Relaxed point defects in BaAu2O4 (I41/a)

Each is one defect in a periodic cell, named by the atoms that it adds and removes. Nearby atoms may have rearranged, and its site needn't be the most stable one. Unless it was free, the lattice is the bulk crystal's, which may come from another functional.

One interstitial H atom (Au20Ba10HO40, charge +1), loosely relaxed in r2SCAN:
71
Lattice="0 0 -10.2702 9.7092 3.2364 -5.1351 3.2364 -9.7092 -5.1351" pbc="T T T"
Au 11.329 -4.858 -17.967
O 10.653 -6.577 -17.178
Ba 6.481 -8.072 -16.686
O 7.986 -5.805 -16.208
O 11.406 -3.946 -16.185
Au 9.703 -6.478 -15.412
Au 9.692 -3.252 -15.396
Au 9.743 -0.02 -15.423
O 4.965 -7.116 -14.583
O 7.973 -2.588 -14.601
Ba 6.492 -4.878 -14.114
O 8.74 -6.372 -13.656
O 8.768 0.079 -13.674
O 2.296 -6.362 -13.61
O 10.667 -3.353 -13.641
O 4.027 -3.261 -13.62
H 3.166 -3.108 -13.158
Au 4.867 -8.09 -12.836
Au 8.099 -1.627 -12.848
Au 11.325 -1.64 -12.84
Au 4.899 -1.543 -12.818
O 5.539 -6.38 -12.015
O 11.974 -6.387 -12.026
O 7.413 -3.335 -12.039
O 5.572 0.129 -12.035
Ba 9.678 1.636 -11.587
Ba 9.703 -4.849 -11.549
Ba 3.248 -5.03 -11.39
O 4.763 -9.06 -11.084
O 8.212 -7.132 -11.093
O 4.75 -2.572 -11.105
O 11.233 -2.574 -11.065
O 8.221 -0.67 -11.088
O 1.715 -0.648 -11.099
Au 6.507 -6.494 -10.258
Au 6.46 -3.243 -10.275
Au 6.51 -0.005 -10.269
O 11.241 -5.79 -9.467
O 1.735 -3.922 -9.46
O 8.174 -3.9 -9.462
O 4.784 0.647 -9.468
O 8.183 2.566 -9.47
O 4.792 -5.885 -9.408
Ba 3.241 -1.599 -9.011
Ba 9.713 -1.642 -8.976
Ba 3.229 -8.137 -8.949
O 7.468 -6.591 -8.507
O 5.491 -3.152 -8.523
O 0.973 -0.089 -8.525
O 7.456 -0.116 -8.517
Au 4.863 -4.869 -7.687
Au 8.086 -4.859 -7.702
Au 4.867 1.612 -7.71
Au 8.1 1.605 -7.713
O 2.26 -3.128 -6.955
O 4.199 -6.576 -6.865
O 8.74 -3.145 -6.885
O 4.204 -0.101 -6.894
O 10.753 -0.104 -6.899
Ba 6.482 -1.613 -6.439
O 8.03 0.636 -5.963
O 4.914 -3.865 -5.949
Au 3.174 -3.202 -5.224
Au 3.239 -9.7 -5.14
Au 3.241 -6.465 -5.111
Au 3.245 0.012 -5.137
O 1.47 -2.562 -4.358
O 4.976 -0.63 -4.327
Ba 6.512 1.635 -3.891
O 2.281 0.121 -3.378
Au 1.589 -1.587 -2.587

One interstitial H atom (Au48Ba24HO96, charge -1), relaxed in r2SCAN:
169
Lattice="6.4728 -6.4728 10.2702 -6.4728 6.4728 10.2702 -6.4728 -12.9455 0" pbc="T T T"
O -4.763 -10.362 0.809
Ba -3.26 -8.062 1.288
O -5.523 -13.044 1.762
O -0.967 -3.128 1.755
Au -4.867 -11.32 2.569
Au -1.63 -4.845 2.576
Au -4.816 -4.914 2.737
O -4.211 -9.604 3.378
O -2.285 -6.565 3.397
O -4.131 -3.069 3.413
O -2.285 -0.118 3.367
Ba -6.487 -8.088 3.856
Ba -0.004 -1.613 3.851
O -4.966 -12.278 4.329
O -7.999 -10.382 4.327
O -1.523 -10.355 4.327
O -1.5 -3.883 4.339
O -4.977 -5.911 4.514
Au -3.236 -16.174 5.134
Au -3.244 -12.933 5.134
Au -3.243 -9.696 5.136
Au -3.229 -0.005 5.133
Au -3.24 3.232 5.136
Au -3.199 -6.486 5.197
Au -3.205 -3.203 5.164
O -1.525 -13.6 5.926
O -1.424 -7.113 5.909
O 1.524 -2.553 5.942
O -1.507 -0.653 5.947
O -4.956 -9.044 5.962
O -7.998 -7.127 5.958
O -4.939 -2.568 5.961
Ba -6.471 -11.317 6.422
Ba -0.005 -11.303 6.423
Ba 0.017 -4.837 6.419
Ba -6.468 -4.856 6.456
O -2.28 -16.287 6.891
O -4.193 -12.822 6.898
O -8.753 -9.809 6.896
O -2.276 -9.777 6.885
O 2.301 -6.335 6.886
O -2.257 -3.338 6.931
O -4.178 0.106 6.898
O -4.129 -6.384 6.971
Au -1.628 -14.555 7.685
Au -4.846 -14.543 7.705
Au -11.331 -8.085 7.709
Au -8.101 -8.09 7.711
Au -4.856 -8.093 7.73
Au 1.64 -8.075 7.665
Au -1.639 -8.037 7.676
Au -8.084 -1.611 7.698
Au -4.846 -1.606 7.715
Au -1.608 -1.606 7.714
O 1.003 -9.797 8.45
O -0.992 -12.831 8.477
O -5.541 -9.812 8.518
O -7.453 -6.369 8.52
O -0.951 -6.332 8.497
O -5.506 -3.323 8.524
O 0.975 -3.318 8.516
O -7.4 0.107 8.494
O -0.955 0.122 8.513
O -5.519 3.135 8.506
Ba -3.224 -11.294 9.007
Ba -9.718 -4.836 8.993
Ba -3.226 -4.846 9.015
Ba 3.237 -4.845 8.99
Ba -3.235 1.626 8.987
O 1.742 -13.577 9.446
O -1.911 -8.916 9.43
O 1.73 -7.131 9.44
O -1.724 -15.508 9.453
O -4.751 -13.583 9.464
O -8.205 -9.047 9.472
O -11.23 -7.126 9.469
O -4.774 -7.126 9.486
O -8.194 -2.56 9.462
O -1.705 -2.557 9.477
O -4.746 -0.643 9.474
Au -0.098 -9.611 10.189
Au -0.008 -16.173 10.268
Au -0.035 -12.985 10.269
Au -6.471 -12.931 10.272
Au -6.485 -9.703 10.282
Au -6.495 -6.464 10.279
Au 0.009 -6.472 10.255
Au 6.468 -6.468 10.272
Au -6.48 -3.221 10.275
Au 0.012 -3.227 10.274
Au -6.473 0.013 10.272
Au -6.478 3.243 10.267
H 1.364 -11.359 10.734
O -1.758 -12.299 11.097
O 1.69 -10.496 11.073
O -4.769 -10.36 11.092
O -8.216 -5.797 11.079
O -1.706 -5.811 11.076
O 4.74 -5.836 11.082
O -4.762 -3.88 11.084
O 1.726 -3.898 11.082
O -8.201 0.675 11.073
O -1.722 0.671 11.076
O -4.758 2.59 11.075
Ba 3.225 -8.111 11.545
Ba -3.238 -14.554 11.559
Ba -9.714 -8.079 11.557
Ba -3.261 -8.073 11.584
Ba -3.232 -1.607 11.552
O -0.98 -16.092 12.024
O 0.943 -13.088 12.046
O -5.518 -13.043 12.036
O -7.442 -9.593 12.041
O -1.038 -9.599 12.029
O -5.547 -6.554 12.045
O 0.972 -6.584 12.017
O -7.45 -3.123 12.028
O -0.951 -3.126 12.029
O -5.515 -0.086 12.031
Au -8.091 -11.319 12.837
Au -4.859 -11.326 12.849
Au -1.599 -4.851 12.831
Au 1.623 -4.867 12.836
Au 4.841 -4.865 12.836
Au -8.107 -4.84 12.838
Au -4.857 -4.842 12.839
Au -4.856 1.632 12.836
Au -1.644 -11.327 12.862
O -8.763 -6.562 13.643
O -2.251 -6.565 13.646
O -4.174 -3.127 13.63
O 2.269 -3.144 13.65
O -2.27 -0.098 13.635
O -4.196 3.351 13.644
O -2.294 -13.078 13.668
O -4.212 -9.609 13.665
Ba -6.479 -8.077 14.128
Ba 0.002 -8.141 14.096
Ba -6.468 -1.61 14.105
Ba 0.007 -1.609 14.121
O -4.96 -12.288 14.608
O -7.991 -10.365 14.599
O -1.525 -10.373 14.638
O -4.945 -5.803 14.597
O 1.52 -5.836 14.589
O -1.49 -3.893 14.587
O -4.946 0.669 14.591
Au -3.245 -12.954 15.42
Au -3.246 -9.706 15.42
Au -3.223 -6.465 15.395
Au -3.209 -3.221 15.382
Au -3.224 0.019 15.397
O -4.973 -9.038 16.208
O -1.507 -7.128 16.205
O -4.928 -2.553 16.174
O 1.518 -2.569 16.216
O -1.502 -0.636 16.204
Ba -6.468 -11.308 16.692
Ba 0.035 -4.865 16.659
O -4.193 -6.36 17.145
O -2.229 -3.315 17.13
O -4.205 -12.833 17.183
O -2.289 -9.801 17.179
Au -4.845 -8.076 17.968
Au -1.605 -1.596 17.961
O -5.51 -9.791 18.782
O -0.958 0.119 18.781
Ba -3.145 -4.843 19.138
O -1.717 -2.562 19.721

One interstitial H atom (Au48Ba24HO96, atomic moments summing to 0.9 μB), loosely relaxed in r2SCAN:
169
Lattice="6.4728 -6.4728 10.2702 -6.4728 6.4728 10.2702 -6.4728 -12.9455 0" pbc="T T T"
O -4.756 -10.355 0.8
Ba -3.244 -8.092 1.28
O -5.513 -13.038 1.75
O -0.958 -3.143 1.756
Au -8.083 -11.324 2.565
Au -4.856 -11.32 2.557
Au -1.626 -4.856 2.573
Au -4.786 -4.769 2.621
O -4.183 -9.608 3.373
O -2.295 -6.577 3.377
O -4.094 -3.002 3.403
O -2.267 -0.099 3.372
Ba 0.001 -1.626 3.841
Ba -6.462 -8.229 4
O -4.966 -12.275 4.318
O -7.994 -10.407 4.347
O -1.509 -10.372 4.31
O -1.489 -3.9 4.338
O -4.96 -5.851 4.354
Au -3.247 -12.959 5.106
Au -3.218 -9.725 5.135
Au -3.229 -0.004 5.134
Au -3.238 3.223 5.141
Au -3.237 -6.491 5.151
Au -3.191 -3.207 5.161
O -1.533 -13.656 5.879
O -1.501 -7.145 5.935
O 1.515 -2.593 5.934
O -1.516 -0.685 5.947
O -4.932 -9.11 5.983
O -7.98 -7.137 5.957
O -4.931 -2.576 5.954
Ba -6.48 -11.374 6.442
Ba 0.009 -11.336 6.378
Ba -6.456 -4.857 6.416
Ba 0.006 -4.872 6.421
O -2.284 -16.33 6.88
O -4.196 -12.864 6.873
O -8.746 -9.82 6.9
O -2.252 -9.825 6.884
O -4.184 -6.395 6.915
O 2.288 -6.376 6.888
O -2.258 -3.368 6.932
O -4.189 0.098 6.895
Au -1.635 -14.591 7.646
Au -8.095 -8.099 7.709
Au -4.853 -8.11 7.72
Au -1.614 -8.1 7.695
Au 1.618 -8.093 7.69
Au -4.854 -1.615 7.709
Au -1.618 -1.636 7.717
Au 1.618 -1.633 7.693
O -1.024 -12.833 8.371
O -5.538 -9.821 8.518
O 0.948 -9.811 8.487
O -7.438 -6.377 8.506
O -0.97 -6.38 8.509
O -5.52 -3.334 8.512
O 0.96 -3.346 8.512
O -7.448 0.102 8.51
O -0.97 0.092 8.515
O -5.515 3.132 8.506
Ba -3.257 -11.317 8.961
Ba -9.714 -4.855 8.973
Ba -3.24 -4.859 8.994
Ba 3.239 -4.858 8.98
Ba -3.244 1.613 8.99
O -1.723 -15.515 9.438
O 1.71 -13.63 9.431
O 1.715 -7.128 9.447
O -4.756 -13.611 9.45
O -8.205 -9.053 9.469
O -1.739 -9.056 9.452
O -11.227 -7.136 9.454
O -4.766 -7.133 9.466
O -8.208 -2.571 9.462
O -1.718 -2.582 9.479
O -4.767 -0.652 9.467
Au -0.074 -12.956 10.14
Au -0.004 -16.173 10.259
Au -6.487 -9.715 10.277
Au -0.001 -9.697 10.254
Au -6.485 -6.471 10.265
Au -0.001 -6.474 10.263
Au -6.488 -3.23 10.266
Au 0.004 -3.241 10.274
Au -6.489 0.002 10.27
Au 0 -0.007 10.267
Au -6.474 3.23 10.265
O -1.782 -12.273 11.049
O -4.764 -10.367 11.076
O 1.732 -10.313 11.063
O -8.207 -5.81 11.062
O -1.717 -5.811 11.074
O 4.766 -5.788 11.067
O -4.77 -3.89 11.075
O 1.725 -3.898 11.077
O -1.72 0.648 11.073
O -8.21 0.655 11.082
O -4.758 2.571 11.074
Ba -3.234 -14.572 11.549
Ba -9.718 -8.095 11.546
Ba -3.238 -8.083 11.542
Ba 3.252 -8.07 11.53
Ba -3.243 -1.623 11.553
O -0.946 -16.067 12.037
O -5.511 -13.056 12.024
O 0.795 -13.032 12.031
O -7.446 -9.617 12.033
O -0.971 -9.587 12.015
O -5.526 -6.572 12.023
O 0.962 -6.569 12.022
O -7.462 -3.127 12.017
O -0.955 -3.137 12.032
O -5.525 -0.104 12.027
H -0.055 -12.785 12.451
Au -4.848 -11.337 12.828
Au -1.645 -11.302 12.82
Au -8.1 -4.854 12.822
Au -4.857 -4.858 12.83
Au -1.612 -4.858 12.835
Au 1.626 -4.856 12.837
Au -4.859 1.612 12.832
Au -1.621 1.603 12.833
O -2.224 -13.056 13.646
O -4.174 -9.622 13.63
O -8.758 -6.577 13.619
O -2.263 -6.58 13.637
O -4.194 -3.143 13.64
O 2.287 -3.139 13.648
O -2.275 -0.117 13.637
O -4.196 3.331 13.635
Ba -6.467 -8.108 14.097
Ba 0.021 -8.092 14.113
Ba -6.477 -1.617 14.113
Ba 0.004 -1.627 14.117
O -4.932 -12.303 14.585
O -7.993 -10.387 14.591
O -1.505 -10.363 14.591
O -4.945 -5.831 14.581
O 1.527 -5.811 14.599
O -1.512 -3.904 14.598
O -4.952 0.649 14.59
Au -3.216 -12.96 15.397
Au -3.228 -9.717 15.396
Au -3.227 -6.485 15.393
Au -3.233 -3.243 15.399
Au -3.233 -0.011 15.397
Au -3.241 3.213 15.394
O -4.955 -9.073 16.19
O -1.509 -7.143 16.205
O -4.952 -2.578 16.2
O 1.518 -2.585 16.209
O -1.515 -0.67 16.205
Ba -6.467 -11.345 16.676
Ba -0.003 -4.865 16.691
O -4.19 -6.389 17.149
O -4.187 -12.856 17.15
O -2.273 -9.815 17.158
O -2.278 -3.344 17.161
Au -4.846 -8.112 17.948
Au -1.623 -8.093 17.968
Au -1.615 -1.626 17.965
Au 1.619 -1.624 17.966
O -5.524 -9.821 18.766
O -0.957 0.094 18.772
Ba -3.258 -4.848 19.257
O -1.716 -2.588 19.723
Au -6.47 -12.942 20.531
